Relaxed structures: Fm-3m HoAs(100) on P-4m2 InGaP2(001) [zincblende (100)]

10 cells of HoAs(100) on 10 of InGaP2(001), with [021] along [1-30]; the film is strained by −2.2% and −2.2% in the plane and +0.8% along its normal. The learned potential PET-MAD placed the film on the substrate, for up to three pairs of terminations. DFT then relaxed up to 6 Å on each side of the interface, with the rest of the substrate held and the rest of the film rigid, and the same atoms of each slab alone.

The interface (40 As, 40 Ga, 40 Ho, 40 In and 80 P atoms), relaxed in r2SCAN+rVV10:
240
Lattice="-3.9847 11.954 0 -11.954 -3.9847 0 0 0 46.08" pbc="T T F"
Ga -9.961 -1.993 6.861
P -5.975 -0.193 6.947
P -9.963 0.193 6.947
P -1.993 0.193 6.947
Ga -5.976 1.992 6.861
P -9.96 3.791 6.947
P -1.991 3.791 6.947
P -13.947 4.178 6.947
P -5.978 4.178 6.947
Ga -9.961 5.976 6.861
Ga -1.991 5.976 6.861
P -13.944 7.776 6.947
P -5.975 7.776 6.947
P -9.963 8.162 6.947
Ga -5.976 9.961 6.861
In -11.955 -0.002 8.588
In -7.97 -0.002 8.586
In -3.985 -0.002 8.588
In -11.955 3.983 8.586
In -7.97 3.982 8.588
In -3.985 3.983 8.586
In -11.955 7.967 8.588
In -7.97 7.968 8.586
In -3.985 7.967 8.588
In -3.985 11.952 8.586
P -11.956 -1.996 10.146
P -7.967 -1.994 10.147
P -11.951 1.99 10.147
P -7.972 1.989 10.146
P -3.982 1.99 10.147
P -11.956 5.974 10.146
P -7.967 5.975 10.147
P -3.987 5.973 10.146
P -7.972 9.958 10.146
P -3.982 9.96 10.147
Ga -9.962 -1.992 11.443
Ga -5.977 -1.992 11.443
Ga -9.962 1.992 11.443
Ga -5.977 1.992 11.443
Ga -1.992 1.992 11.443
Ga -13.946 5.977 11.443
Ga -9.962 5.977 11.443
Ga -5.977 5.977 11.443
Ga -1.992 5.977 11.443
Ga -5.977 9.962 11.443
P -9.962 0 12.75
P -5.977 0 12.75
P -1.992 0 12.75
P -13.946 3.985 12.75
P -9.962 3.985 12.75
P -5.977 3.985 12.75
P -1.992 3.985 12.75
P -13.946 7.969 12.75
P -9.962 7.969 12.75
P -5.977 7.969 12.75
In -11.954 0 14.298
In -7.969 0 14.298
In -3.985 0 14.298
In 0 0 14.298
In -11.954 3.985 14.298
In -7.969 3.985 14.298
In -3.985 3.985 14.298
In -11.954 7.969 14.298
In -7.969 7.969 14.298
In -3.985 7.969 14.298
P -11.954 -1.992 15.846
P -7.969 -1.992 15.846
P -11.954 1.992 15.846
P -7.969 1.992 15.846
P -3.985 1.992 15.846
P -11.954 5.977 15.846
P -7.969 5.977 15.846
P -3.985 5.977 15.846
P -7.969 9.962 15.846
P -3.985 9.962 15.846
Ga -9.962 -1.992 17.153
Ga -5.977 -1.992 17.153
Ga -9.962 1.992 17.153
Ga -5.977 1.992 17.153
Ga -1.992 1.992 17.153
Ga -13.946 5.977 17.153
Ga -9.962 5.977 17.153
Ga -5.977 5.977 17.153
Ga -1.992 5.977 17.153
Ga -5.977 9.962 17.153
P -9.962 0 18.459
P -5.977 0 18.459
P -1.992 0 18.459
P -13.946 3.985 18.459
P -9.962 3.985 18.459
P -5.977 3.985 18.459
P -1.992 3.985 18.459
P -13.946 7.969 18.459
P -9.962 7.969 18.459
P -5.977 7.969 18.459
In -11.954 0 20.007
In -7.969 0 20.007
In -3.985 0 20.007
In 0 0 20.007
In -11.954 3.985 20.007
In -7.969 3.985 20.007
In -3.985 3.985 20.007
In -11.954 7.969 20.007
In -7.969 7.969 20.007
In -3.985 7.969 20.007
P -11.954 -1.992 21.555
P -7.969 -1.992 21.555
P -11.954 1.992 21.555
P -7.969 1.992 21.555
P -3.985 1.992 21.555
P -11.954 5.977 21.555
P -7.969 5.977 21.555
P -3.985 5.977 21.555
P -7.969 9.962 21.555
P -3.985 9.962 21.555
Ga -9.962 -1.992 22.862
Ga -5.977 -1.992 22.862
Ga -9.962 1.992 22.862
Ga -5.977 1.992 22.862
Ga -1.992 1.992 22.862
Ga -13.946 5.977 22.862
Ga -9.962 5.977 22.862
Ga -5.977 5.977 22.862
Ga -1.992 5.977 22.862
Ga -5.977 9.962 22.862
P -9.994 0.003 24.146
P -13.932 4.003 24.097
P -2.002 3.966 24.097
P -5.946 7.967 24.15
P -6.026 0.021 24.163
P -1.952 0.018 24.214
P -9.882 3.987 24.221
P -6.053 3.983 24.219
P -13.991 7.95 24.209
P -9.908 7.949 24.164
In -3.976 3.941 25.634
In -11.958 4.029 25.637
In -12.003 -0.021 25.663
In -8.047 0.008 25.726
In -4.007 0.12 25.681
In -11.935 7.846 25.669
In -7.892 7.961 25.735
In -3.932 7.988 25.662
In -3.984 11.951 25.894
In -7.965 3.984 25.961
P -12.346 2.025 27.147
P -3.572 5.943 27.143
Ga -5.99 -1.995 27.163
P -8.16 -2.087 27.254
P -7.804 10.053 27.272
P -11.837 -1.882 27.398
P -4.224 2.061 27.36
P -11.71 5.915 27.357
P -4.097 9.845 27.4
P -8.045 1.868 27.49
P -7.873 6.095 27.495
Ga -10.277 1.844 28.01
Ga -2.071 2.379 27.997
Ga -13.861 5.59 27.998
Ga -5.64 6.116 28.01
Ho -13.931 1.986 29.616
Ho -11.48 -1.259 30.314
As -11.111 1.612 30.332
As -2.34 3.211 30.307
As -13.563 4.743 30.302
As -4.795 6.341 30.331
Ho -4.422 9.212 30.317
As -5.534 0.725 30.415
Ho -8.282 1.199 30.399
Ho -5.195 3.466 30.361
As -7.951 3.977 30.4
Ho -10.707 4.486 30.367
Ho -7.621 6.754 30.403
As -10.367 7.228 30.414
As -15.919 7.962 30.382
As -8.739 -1.567 30.467
Ho -2.791 0.309 30.53
Ho -13.107 7.644 30.527
As -7.16 9.52 30.467
Ho -9.94 9.954 30.527
As -13.928 1.984 33.183
As -5.143 3.579 33.234
As -10.758 4.374 33.235
Ho -8.753 -1.581 33.308
As -11.543 -1.19 33.263
As -2.765 0.405 33.313
Ho -5.568 0.791 33.293
As -8.35 1.197 33.313
Ho -11.145 1.589 33.273
Ho -2.349 3.209 33.269
Ho -7.95 3.976 33.266
Ho -13.553 4.745 33.268
Ho -4.756 6.364 33.273
As -7.551 6.756 33.314
Ho -10.333 7.163 33.294
As -13.135 7.548 33.312
Ho -15.919 7.961 33.279
As -4.358 9.143 33.263
Ho -7.147 9.534 33.309
As -9.942 9.954 33.342
As -8.747 -1.601 36.155
Ho -11.537 -1.204 36.187
Ho -2.77 0.39 36.187
As -5.56 0.789 36.155
Ho -8.349 1.187 36.187
As -11.138 1.586 36.155
Ho -13.927 1.984 36.187
As -2.372 3.18 36.155
Ho -5.161 3.578 36.187
As -7.95 3.977 36.155
Ho -10.74 4.375 36.187
As -13.529 4.774 36.155
As -4.763 6.368 36.155
Ho -7.552 6.765 36.187
As -10.341 7.165 36.155
Ho -13.13 7.562 36.187
As -15.92 7.962 36.155
Ho -4.364 9.156 36.187
As -7.153 9.556 36.155
Ho -9.943 9.953 36.187
Ho -8.749 -1.601 39.001
Ho -5.561 0.79 39.001
Ho -11.14 1.587 39.001
Ho -2.373 3.181 39.001
Ho -7.952 3.978 39.001
Ho -13.53 4.775 39.001
Ho -4.764 6.369 39.001
Ho -10.343 7.166 39.001
Ho -15.921 7.963 39.001
Ho -7.155 9.556 39.001
As -11.537 -1.202 39.162
As -2.77 0.392 39.162
As -8.349 1.189 39.162
As -13.927 1.986 39.162
As -5.161 3.579 39.162
As -10.74 4.376 39.162
As -7.552 6.767 39.162
As -13.13 7.564 39.162
As -4.364 9.158 39.162
As -9.943 9.955 39.162

The strained slab of Fm-3m HoAs(100) alone (40 As and 40 Ho atoms), relaxed in r2SCAN+rVV10:
80
Lattice="-3.9847 11.954 0 -11.954 -3.9847 0 0 0 22.4" pbc="T T F"
As -8.742 -1.603 6.798
As -5.554 0.788 6.798
As -11.133 1.585 6.798
As -2.367 3.179 6.798
As -7.945 3.976 6.798
As -13.524 4.773 6.798
As -4.758 6.366 6.798
As -10.336 7.163 6.798
As -15.915 7.96 6.798
As -7.148 9.554 6.798
Ho -11.532 -1.204 6.973
Ho -2.765 0.389 6.973
Ho -8.344 1.186 6.973
Ho -13.922 1.983 6.973
Ho -5.156 3.577 6.973
Ho -10.735 4.374 6.973
Ho -7.547 6.765 6.973
Ho -13.125 7.562 6.973
Ho -4.359 9.156 6.973
Ho -9.938 9.953 6.973
Ho -8.742 -1.604 9.746
Ho -5.554 0.787 9.746
Ho -11.133 1.584 9.746
Ho -2.367 3.177 9.746
Ho -7.945 3.974 9.746
Ho -13.524 4.771 9.746
Ho -4.757 6.365 9.746
Ho -10.336 7.162 9.746
Ho -15.914 7.959 9.746
Ho -7.148 9.553 9.746
As -11.531 -1.206 9.789
As -2.765 0.388 9.789
As -8.344 1.185 9.789
As -13.922 1.982 9.789
As -5.156 3.576 9.789
As -10.734 4.373 9.789
As -7.547 6.764 9.789
As -13.125 7.561 9.789
As -4.359 9.155 9.789
As -9.938 9.951 9.789
As -8.742 -1.606 12.645
As -5.554 0.785 12.645
As -11.133 1.582 12.645
As -2.366 3.176 12.645
As -7.945 3.973 12.645
As -13.523 4.77 12.645
As -4.757 6.364 12.645
As -10.336 7.161 12.645
As -15.914 7.958 12.645
As -7.148 9.551 12.645
Ho -11.531 -1.208 12.677
Ho -2.765 0.386 12.677
Ho -8.343 1.183 12.677
Ho -13.922 1.98 12.677
Ho -5.155 3.574 12.677
Ho -10.734 4.37 12.677
Ho -7.546 6.761 12.677
Ho -13.125 7.558 12.677
Ho -4.359 9.152 12.677
Ho -9.937 9.949 12.677
Ho -8.743 -1.605 15.49
Ho -5.556 0.786 15.49
Ho -11.134 1.583 15.49
Ho -2.368 3.177 15.49
Ho -7.946 3.974 15.49
Ho -13.525 4.771 15.49
Ho -4.759 6.364 15.49
Ho -10.337 7.161 15.49
Ho -15.916 7.958 15.49
Ho -7.149 9.552 15.49
As -11.531 -1.206 15.652
As -2.765 0.388 15.652
As -8.343 1.184 15.652
As -13.922 1.981 15.652
As -5.156 3.575 15.652
As -10.734 4.372 15.652
As -7.546 6.763 15.652
As -13.125 7.56 15.652
As -4.359 9.154 15.652
As -9.937 9.951 15.652

The interface (40 As, 40 Ga, 40 Ho, 40 In and 80 P atoms), relaxed in r2SCAN+rVV10:
240
Lattice="-3.9847 11.954 0 -11.954 -3.9847 0 0 0 46.08" pbc="T T F"
In -7.975 0.008 6.859
In -0.005 0.008 6.859
In -11.959 3.993 6.859
In -3.99 3.993 6.859
In -7.974 7.977 6.859
P -7.972 -2.349 7.197
P -11.957 -1.621 7.196
P -11.957 1.636 7.197
P -3.988 1.636 7.197
P -7.972 2.363 7.196
P -7.972 5.621 7.197
P -11.957 6.348 7.196
P -3.988 6.348 7.196
P -3.988 9.605 7.197
P -7.972 10.333 7.196
Ga -9.966 -1.991 8.588
Ga -5.983 -1.991 8.587
Ga -9.967 1.993 8.587
Ga -5.981 1.993 8.588
Ga -1.998 1.993 8.587
Ga -13.952 5.978 8.587
Ga -9.966 5.978 8.588
Ga -5.983 5.978 8.587
Ga -1.997 5.978 8.588
Ga -5.981 9.963 8.588
P -9.947 0 9.92
P -5.991 0 9.92
P -1.978 0 9.92
P -13.932 3.985 9.92
P -9.975 3.985 9.92
P -5.963 3.985 9.92
P -2.006 3.985 9.92
P -13.96 7.969 9.92
P -9.947 7.97 9.92
P -5.991 7.969 9.92
In -11.954 0 11.466
In -7.969 0 11.466
In -3.985 0 11.466
In 0 0 11.466
In -11.954 3.985 11.466
In -7.969 3.985 11.466
In -3.985 3.985 11.466
In -11.954 7.969 11.466
In -7.969 7.969 11.466
In -3.985 7.969 11.466
P -11.954 -1.992 13.015
P -7.969 -1.992 13.015
P -11.954 1.992 13.015
P -7.969 1.992 13.015
P -3.985 1.992 13.015
P -11.954 5.977 13.015
P -7.969 5.977 13.015
P -3.985 5.977 13.015
P -7.969 9.962 13.015
P -3.985 9.962 13.015
Ga -9.962 -1.992 14.321
Ga -5.977 -1.992 14.321
Ga -9.962 1.992 14.321
Ga -5.977 1.992 14.321
Ga -1.992 1.992 14.321
Ga -13.946 5.977 14.321
Ga -9.962 5.977 14.321
Ga -5.977 5.977 14.321
Ga -1.992 5.977 14.321
Ga -5.977 9.962 14.321
P -9.962 0 15.628
P -5.977 0 15.628
P -1.992 0 15.628
P -13.946 3.985 15.628
P -9.962 3.985 15.628
P -5.977 3.985 15.628
P -1.992 3.985 15.628
P -13.946 7.969 15.628
P -9.962 7.969 15.628
P -5.977 7.969 15.628
In -11.954 0 17.176
In -7.969 0 17.176
In -3.985 0 17.176
In 0 0 17.176
In -11.954 3.985 17.176
In -7.969 3.985 17.176
In -3.985 3.985 17.176
In -11.954 7.969 17.176
In -7.969 7.969 17.176
In -3.985 7.969 17.176
P -11.954 -1.992 18.724
P -7.969 -1.992 18.724
P -11.954 1.992 18.724
P -7.969 1.992 18.724
P -3.985 1.992 18.724
P -11.954 5.977 18.724
P -7.969 5.977 18.724
P -3.985 5.977 18.724
P -7.969 9.962 18.724
P -3.985 9.962 18.724
Ga -9.962 -1.992 20.03
Ga -5.977 -1.992 20.03
Ga -9.962 1.992 20.03
Ga -5.977 1.992 20.03
Ga -1.992 1.992 20.03
Ga -13.946 5.977 20.03
Ga -9.962 5.977 20.03
Ga -5.977 5.977 20.03
Ga -1.992 5.977 20.03
Ga -5.977 9.962 20.03
P -9.962 0 21.337
P -5.977 0 21.337
P -1.992 0 21.337
P -13.946 3.985 21.337
P -9.962 3.985 21.337
P -5.977 3.985 21.337
P -1.992 3.985 21.337
P -13.946 7.969 21.337
P -9.962 7.969 21.337
P -5.977 7.969 21.337
In -11.954 0 22.885
In -7.969 0 22.885
In -3.985 0 22.885
In 0 0 22.885
In -11.954 3.985 22.885
In -7.969 3.985 22.885
In -3.985 3.985 22.885
In -11.954 7.969 22.885
In -7.969 7.969 22.885
In -3.985 7.969 22.885
P -11.938 -1.981 24.359
P -4.043 1.972 24.441
P -7.991 5.967 24.36
P -3.926 5.998 24.441
P -3.928 9.938 24.435
P -8.029 9.986 24.436
P -7.944 -2.009 24.465
P -11.977 1.971 24.484
P -7.948 2.014 24.481
P -11.981 5.994 24.467
Ga -1.984 1.99 25.607
Ga -5.987 5.982 25.602
Ga -5.979 9.962 25.618
Ga -9.976 -1.969 25.702
Ga -9.951 5.955 25.709
Ga -9.96 1.992 25.797
Ga -5.992 -1.964 25.869
Ga -5.988 2.087 25.885
Ga -1.984 5.888 25.889
Ga -13.935 5.953 25.868
P -1.593 -0.021 26.913
P -6.381 7.99 26.913
P -9.68 -0.037 27.111
P -10.238 4.018 27.115
P -5.631 4.219 27.145
P -9.653 7.889 27.144
P -14.265 8.056 27.137
P -2.337 3.755 27.154
P -6.241 0.059 27.276
P -13.688 3.936 27.277
In -11.962 -0.613 27.786
In -3.848 0.102 27.806
In -7.957 4.605 27.786
In -4.127 7.882 27.809
In -11.96 7.981 28.051
Ho -7.686 8.598 29.451
Ho -4.279 11.357 29.457
As -11.968 -1.908 30.257
As -3.151 -0.468 30.285
Ho -6.032 0.022 30.293
Ho -2.815 2.492 30.331
Ho -13.902 4.005 30.296
Ho -5.168 5.521 30.343
As -7.968 5.929 30.253
As -13.498 6.804 30.283
As -4.831 8.479 30.283
As -10.42 9.176 30.279
As -5.609 2.769 30.364
As -2.375 5.243 30.361
Ho -9.188 -2.307 30.539
As -8.791 0.431 30.471
As -11.147 3.597 30.474
Ho -10.746 6.335 30.543
Ho -11.527 0.898 30.631
Ho -8.412 3.129 30.633
Ho -3.186 -0.411 33.218
As -2.789 2.401 33.22
As -5.192 5.612 33.223
Ho -4.795 8.424 33.218
As -7.578 8.78 33.199
As -4.388 11.187 33.2
As -9.178 -2.377 33.307
Ho -11.982 -2.001 33.274
As -5.967 0.007 33.267
Ho -8.748 0.41 33.324
Ho -5.569 2.794 33.262
Ho -11.188 3.618 33.325
As -13.97 4.02 33.268
Ho -2.413 5.217 33.261
Ho -7.954 6.029 33.275
As -10.757 6.406 33.309
Ho -13.589 6.789 33.254
Ho -10.332 9.194 33.253
As -11.57 0.804 33.362
As -8.366 3.224 33.364
As -11.96 -1.97 36.147
As -3.194 -0.377 36.147
As -8.773 0.42 36.147
As -5.585 2.811 36.147
As -11.163 3.608 36.147
As -2.397 5.202 36.147
As -7.976 5.999 36.147
As -13.554 6.796 36.147
As -4.788 8.39 36.147
As -10.366 9.187 36.147
Ho -9.171 -2.37 36.178
Ho -5.983 0.021 36.178
Ho -11.562 0.818 36.178
Ho -2.796 2.412 36.178
Ho -8.374 3.209 36.178
Ho -13.953 4.006 36.178
Ho -5.186 5.6 36.178
Ho -10.765 6.397 36.178
Ho -7.577 8.787 36.178
Ho -4.389 11.178 36.178
Ho -11.962 -1.97 38.992
Ho -3.196 -0.376 38.992
Ho -8.774 0.421 38.992
Ho -5.586 2.812 38.992
Ho -11.165 3.609 38.992
Ho -2.399 5.203 38.992
Ho -7.977 6 38.992
Ho -13.556 6.797 38.992
Ho -4.789 8.39 38.992
Ho -10.368 9.188 38.992
As -9.171 -2.368 39.153
As -5.983 0.023 39.153
As -11.562 0.82 39.153
As -2.796 2.414 39.153
As -8.374 3.211 39.153
As -13.953 4.007 39.153
As -5.186 5.601 39.153
As -10.765 6.398 39.153
As -7.577 8.789 39.153
As -4.389 11.18 39.153
